Relaxed structures: Pnma SrY2O4(001) on Fd-3m Si(111)

2 cells of SrY2O4(001) on 5 of Si(111), with [010] along [1-21]; the film is strained by −2.3% and −4.3% in the plane and +2.1% along its normal. The learned potential PET-MAD placed the film on the substrate, for up to three pairs of terminations. DFT then relaxed up to 6 Å on each side of the interface, with the rest of the substrate held and the rest of the film rigid, and the same atoms of each slab alone.

The interface (5 H, 64 O, 80 Si, 16 Sr and 32 Y atoms), relaxed in r2SCAN+rVV10:
197
Lattice="0 6.6516 0 -9.6007 -3.3258 0 0 0 64" pbc="T T F"
H -9.589 -3.32 7.422
H -7.669 0.006 7.422
H -3.829 0.006 7.422
H -5.749 3.332 7.422
H -1.909 3.332 7.422
Si -9.592 -3.322 8.915
Si -7.672 0.004 8.915
Si -3.832 0.004 8.915
Si -5.752 3.33 8.915
Si -1.911 3.33 8.915
Si -7.673 -2.215 9.672
Si -9.593 1.111 9.672
Si -5.753 1.111 9.672
Si -1.913 1.111 9.672
Si -3.833 4.437 9.672
Si -7.671 -2.214 12.021
Si -9.591 1.112 12.021
Si -5.751 1.112 12.021
Si -1.911 1.112 12.021
Si -3.831 4.438 12.021
Si -9.591 -1.106 12.8
Si -5.751 -1.106 12.8
Si -7.671 2.22 12.8
Si -3.831 2.22 12.8
Si -1.911 5.546 12.8
Si -5.76 -1.109 15.147
Si -7.681 2.217 15.147
Si -3.84 2.217 15.147
Si 0 2.217 15.147
Si -1.92 5.543 15.147
Si -7.681 0 15.931
Si -3.84 0 15.931
Si 0 0 15.931
Si -5.76 3.326 15.931
Si -1.92 3.326 15.931
Si -7.681 0 18.282
Si -3.84 0 18.282
Si 0 0 18.282
Si -5.76 3.326 18.282
Si -1.92 3.326 18.282
Si -7.681 -2.217 19.066
Si -5.76 1.109 19.066
Si -1.92 1.109 19.066
Si -3.84 4.434 19.066
Si 0 4.434 19.066
Si -7.681 -2.217 21.418
Si -5.76 1.109 21.418
Si -1.92 1.109 21.418
Si -3.84 4.434 21.418
Si 0 4.434 21.418
Si -5.76 -1.109 22.202
Si -7.681 2.217 22.202
Si -3.84 2.217 22.202
Si 0 2.217 22.202
Si -1.92 5.543 22.202
Si -5.76 -1.109 24.554
Si -7.681 2.217 24.554
Si -3.84 2.217 24.554
Si 0 2.217 24.554
Si -1.92 5.543 24.554
Si -7.681 0 25.338
Si -3.84 0 25.338
Si 0 0 25.338
Si -5.76 3.326 25.338
Si -1.92 3.326 25.338
Si -7.646 0.025 27.671
Si -3.848 0.036 27.749
Si -0.029 0.021 27.678
Si -5.755 3.272 27.69
Si -1.948 3.319 27.681
Si -7.668 -2.211 28.339
Si -0.001 4.432 28.345
Si -3.877 4.444 28.429
Si -5.785 1.088 28.648
Si -1.899 1.142 28.576
Si -0.092 4.468 30.646
Si -7.634 -2.204 30.652
Si -3.861 4.348 30.751
Si -1.895 1.1 30.986
Si -5.821 1.071 31.116
Si -9.408 -0.992 31.53
Si -7.894 2.322 31.542
Si -1.992 5.434 31.573
Si -5.76 -1.307 31.707
Si -3.843 2.237 31.781
O -8.429 2.723 33.144
O -8.965 -0.66 33.19
O -5.876 -1.845 33.406
Sr -1.643 2.949 33.983
O -5.937 1.223 34.172
Sr -1.435 -0.404 34.318
Y -7.913 -2.206 34.495
Y -7.989 1.058 34.518
Y -4.773 2.906 34.597
Y -4.749 -0.405 34.774
O -3.18 1.208 35.019
O -3.212 4.589 34.998
O -0.229 1.202 35.709
O -0.318 4.506 35.724
O -7.325 -0.57 35.99
O -7.384 2.854 35.996
O -4.556 -0.442 36.948
O -4.551 2.867 36.869
Y -9.323 -0.49 37.234
Y -3.027 1.225 37.27
Y -9.293 2.849 37.268
Y -3.028 4.525 37.254
Sr -6.231 -2.135 37.791
Sr -6.233 1.207 37.756
O -1.738 -0.46 38.062
O -1.736 2.87 38.097
O -8.688 -2.133 38.547
O -8.674 1.178 38.531
O -3.889 1.193 39.344
O -3.889 4.518 39.344
O -6.546 -0.462 39.807
O -6.546 2.864 39.807
Sr -1.405 1.193 40.129
Sr -1.405 4.519 40.129
Y -4.512 -0.466 40.637
Y -4.512 2.86 40.637
Y -7.798 -2.13 40.669
Y -7.798 1.196 40.669
O -9.316 -0.463 41.045
O -9.316 2.863 41.045
O -2.531 -0.473 41.815
O -2.531 2.853 41.815
O -5.101 1.202 42.156
O -5.101 4.527 42.156
O -7.918 -2.132 42.927
O -7.918 1.194 42.927
Y -9.436 -0.464 43.304
Y -3.12 1.195 43.334
Y -9.436 2.861 43.304
Y -3.12 4.521 43.334
Sr -6.227 -0.465 43.843
Sr -6.227 2.861 43.843
O -1.088 1.193 44.167
O -1.088 4.518 44.167
O -3.749 -0.463 44.626
O -3.749 2.863 44.626
O -8.548 -0.463 45.412
O -8.548 2.863 45.412
O -5.888 1.192 45.871
O -5.888 4.518 45.871
Sr -1.429 -0.462 46.196
Sr -1.429 2.864 46.196
Y -7.921 -2.131 46.702
Y -4.637 -0.467 46.735
Y -7.921 1.194 46.702
Y -4.637 2.859 46.735
O -3.119 1.193 47.111
O -3.119 4.519 47.111
O -0.303 1.203 47.881
O -0.303 4.529 47.881
O -7.331 -0.472 48.223
O -7.331 2.854 48.223
O -4.516 -0.464 48.994
O -4.516 2.862 48.994
Y -9.313 -0.466 49.401
Y -2.998 1.194 49.37
Y -9.313 2.859 49.401
Y -2.998 4.52 49.37
Sr -6.206 -2.132 49.909
Sr -6.206 1.194 49.909
O -1.746 -0.463 50.232
O -1.746 2.863 50.232
O -8.688 -2.134 50.693
O -8.688 1.192 50.693
O -3.889 1.193 51.477
O -3.889 4.518 51.477
O -6.559 -0.469 51.898
O -6.559 2.857 51.898
Sr -1.446 1.196 52.25
Sr -1.446 4.522 52.25
Y -7.79 -2.132 52.794
Y -4.519 -0.471 52.779
Y -7.79 1.194 52.794
Y -4.519 2.855 52.779
O -9.334 -0.468 53.089
O -9.334 2.858 53.089
O -2.536 -0.47 53.994
O -2.536 2.856 53.994
O -5.336 1.193 54.172
O -5.336 4.519 54.172
O -8.124 -2.132 55.173
O -8.124 1.194 55.173
Y -0.216 2.856 55.242
Y -0.216 6.181 55.242
Y -3.285 1.192 55.662
Y -3.285 4.518 55.662
Sr -6.4 -0.469 55.762
Sr -6.4 2.857 55.762
O -1.192 1.191 56.162
O -1.192 4.517 56.162
O -4.261 -0.471 56.571
O -4.261 2.855 56.571

The strained slab of Pnma SrY2O4(001) alone (64 O, 16 Sr and 32 Y atoms), relaxed in r2SCAN+rVV10:
112
Lattice="0 6.6516 0 -9.6007 -3.3258 0 0 0 38.4" pbc="T T F"
O -9.049 -0.464 7.658
O -9.049 2.862 7.658
O -5.994 1.199 8.062
O -5.994 4.524 8.062
Sr -1.582 -0.464 8.459
Sr -1.582 2.861 8.459
Y -8.083 -2.127 8.576
Y -8.083 1.199 8.576
Y -5.011 -0.464 8.962
O -3.314 1.198 9.04
Y -5.011 2.861 8.962
O -3.314 4.524 9.04
O -0.522 1.199 10.038
O -0.521 4.525 10.038
O -7.346 -0.464 10.232
O -7.345 2.862 10.232
O -4.536 -0.465 11.116
O -4.536 2.861 11.116
Y -9.319 -0.464 11.443
Y -2.992 1.198 11.416
Y -9.319 2.862 11.443
Y -2.993 4.524 11.417
Sr -6.244 -2.127 11.976
Sr -6.244 1.199 11.977
O -1.762 -0.465 12.305
O -1.762 2.861 12.305
O -8.699 -2.126 12.741
O -8.699 1.2 12.741
O -3.891 1.195 13.525
O -3.891 4.521 13.525
O -6.548 -0.459 13.988
O -6.548 2.866 13.988
Sr -1.407 1.196 14.309
Sr -1.407 4.521 14.309
Y -7.8 -2.127 14.849
Y -4.514 -0.463 14.817
Y -7.8 1.199 14.849
Y -4.514 2.862 14.817
O -9.318 -0.46 15.225
O -9.318 2.866 15.225
O -2.533 -0.47 15.995
O -2.533 2.856 15.995
O -5.103 1.204 16.337
O -5.103 4.53 16.337
O -7.92 -2.129 17.107
O -7.92 1.197 17.107
Y -9.438 -0.462 17.484
Y -3.122 1.198 17.515
Y -9.438 2.864 17.484
Y -3.122 4.523 17.515
Sr -6.229 -0.462 18.023
Sr -6.229 2.864 18.023
O -1.09 1.195 18.347
O -1.09 4.521 18.347
O -3.751 -0.46 18.806
O -3.751 2.866 18.806
O -8.55 -0.46 19.592
O -8.55 2.866 19.592
O -5.89 1.195 20.051
O -5.89 4.52 20.051
Sr -1.431 -0.46 20.376
Sr -1.431 2.866 20.376
Y -7.923 -2.129 20.883
Y -4.639 -0.464 20.916
Y -7.923 1.197 20.883
Y -4.639 2.861 20.916
O -3.121 1.196 21.291
O -3.121 4.522 21.291
O -0.305 1.206 22.061
O -0.305 4.532 22.061
O -7.333 -0.469 22.403
O -7.333 2.857 22.403
O -4.518 -0.461 23.174
O -4.518 2.865 23.174
Y -9.315 -0.464 23.581
Y -3 1.197 23.55
Y -9.315 2.862 23.581
Y -3 4.523 23.55
Sr -6.208 -2.13 24.089
Sr -6.208 1.196 24.089
O -1.748 -0.461 24.412
O -1.748 2.865 24.412
O -8.69 -2.131 24.874
O -8.69 1.194 24.874
O -3.891 1.195 25.657
O -3.891 4.521 25.657
O -6.56 -0.466 26.078
O -6.56 2.859 26.078
Sr -1.448 1.199 26.43
Sr -1.448 4.524 26.43
Y -7.792 -2.129 26.975
Y -4.521 -0.468 26.96
Y -7.792 1.197 26.975
Y -4.521 2.858 26.96
O -9.336 -0.465 27.269
O -9.336 2.861 27.269
O -2.538 -0.467 28.174
O -2.538 2.858 28.174
O -5.338 1.196 28.353
O -5.338 4.521 28.353
O -8.126 -2.129 29.353
O -8.126 1.196 29.353
Y -0.218 2.858 29.422
Y -0.218 6.184 29.422
Y -3.287 1.195 29.842
Y -3.287 4.52 29.842
Sr -6.402 -0.466 29.942
Sr -6.402 2.859 29.942
O -1.194 1.194 30.342
O -1.194 4.52 30.342
O -4.263 -0.468 30.751
O -4.263 2.858 30.751
